Relaxed structures: In0.1875Al0.3125Ga0.5As0.375P0.625/GaAs0.8125P0.1875 on GaAs(001)

Each layer is strained to the substrate's lattice, and an alloy is one quasirandom cell.

Bulk In0.1875Al0.3125Ga0.5As0.375P0.625, strained in its (001) plane (5 Al, 6 As, 8 Ga, 3 In and 10 P atoms), relaxed in r2SCAN+rVV10:
32
Lattice="7.9917 0 0 0 7.9917 0 0 0 11.1149" pbc="T T T"
Ga 3.978 0.028 0.648
Al 0.01 0.07 0.668
Al 3.982 3.969 0.741
In 0.007 3.942 0.775
As 2.014 0.024 2.088
As 5.969 0.013 2.063
P 2.107 3.971 2.188
P 5.883 3.981 2.169
Ga 2.036 2.016 3.508
Ga 5.95 2.015 3.507
Al 2.074 5.969 3.469
Ga 5.914 5.972 3.471
P 0.01 1.943 4.757
As -0.001 6.057 4.777
P 3.981 2.008 4.862
P 3.994 5.972 4.887
Ga 3.983 0.018 6.147
Ga 0.022 0.062 6.178
Ga 3.988 3.96 6.247
In 0.023 3.946 6.291
As 5.976 0.104 7.533
As 2.028 0.013 7.618
P 5.888 3.886 7.641
P 2.12 3.984 7.724
Al 2.084 5.972 9.023
In 5.918 5.98 9.023
Al 2.037 2.019 9.059
Ga 5.942 2.011 9.055
P 7.984 1.941 10.325
P 3.992 2.012 10.445
As 0.1 6.066 10.414
P 3.9 5.977 10.538

A superlattice of the two layers (8 Al, 29 As, 36 Ga, 4 In and 19 P atoms), relaxed in r2SCAN:
96
Lattice="7.9917 0 0 0 7.9917 0 0 0 33.3918" pbc="T T T"
Ga 4 7.953 0.629
Al 4.002 4.033 0.741
Al 0.001 7.982 0.693
In 7.99 4.002 0.768
As 2.031 7.968 2.071
As 5.965 7.98 2.082
P 2.111 3.999 2.168
P 5.888 3.995 2.182
Ga 2.043 2.009 3.464
Ga 5.951 2.012 3.498
Al 2.081 5.96 3.493
Ga 5.914 5.965 3.502
P 0.021 1.939 4.738
P 3.977 2.005 4.847
As 0.006 6.053 4.794
P 3.995 5.966 4.909
Ga 3.981 0.021 6.149
Ga 0.03 0.065 6.177
In 0.029 3.935 6.293
Ga 3.987 3.949 6.252
As 5.979 0.105 7.53
As 2.03 0.014 7.623
P 5.889 3.881 7.643
P 2.123 3.979 7.732
Al 2.087 5.971 9.027
In 5.914 5.98 9.025
Al 2.038 2.016 9.063
Ga 5.94 2.007 9.056
P 7.985 1.942 10.319
As 0.102 6.065 10.413
P 3.99 2.008 10.45
P 3.897 5.983 10.551
Ga 3.972 0.035 11.789
Al 0.011 0.076 11.772
In 0.01 3.939 11.887
Al 3.977 3.965 11.857
As 1.989 0.041 13.221
As 5.987 0.025 13.179
P 2.106 3.962 13.308
P 5.881 3.979 13.271
Ga 5.965 2.027 14.626
Al 2.056 5.969 14.569
Ga 5.929 5.972 14.562
Ga 2.016 2.026 14.665
P 7.978 2.02 15.949
P 3.994 6.004 15.945
As 7.986 5.986 15.905
P 4.001 1.996 15.98
Ga 3.998 0 17.279
Ga 7.982 0.036 17.28
Ga 3.997 4.003 17.273
Ga 7.981 3.975 17.31
As 1.998 0 18.689
As 5.987 0 18.699
As 2.005 4.002 18.698
As 5.978 4.003 18.708
Ga 2 1.999 20.096
Ga 5.986 1.999 20.102
Ga 2.033 5.999 20.119
Ga 5.952 5.999 20.125
As 3.992 1.998 21.502
As 7.99 1.999 21.509
P 3.991 5.999 21.481
As 7.99 5.997 21.505
Ga 3.993 4.049 22.852
Ga 7.991 4.002 22.918
Ga 3.993 7.944 22.856
Ga 7.991 7.99 22.922
As 2.019 4.007 24.299
As 5.97 4.007 24.297
As 2.02 7.983 24.303
As 5.968 7.983 24.301
Ga 2.052 2.001 25.705
Ga 5.938 2 25.705
Ga 2.044 5.993 25.723
Ga 5.946 5.993 25.723
As 0 1.996 27.08
P 3.995 2.003 27.071
As 0 5.996 27.085
P 3.995 5.989 27.076
Ga 3.995 0.001 28.382
Ga 3.996 3.994 28.403
Ga 0 4.002 28.489
Ga 0.001 7.986 28.5
As 5.949 7.982 29.849
As 2.024 4.002 29.862
As 5.968 4.002 29.859
As 2.043 7.982 29.852
Ga 5.965 1.992 31.248
Ga 2.031 1.992 31.252
Ga 2.074 5.995 31.291
Ga 5.92 5.995 31.286
As 0 1.921 32.612
As 7.99 6.068 32.602
As 4.001 2.023 32.7
P 4.001 5.967 32.705
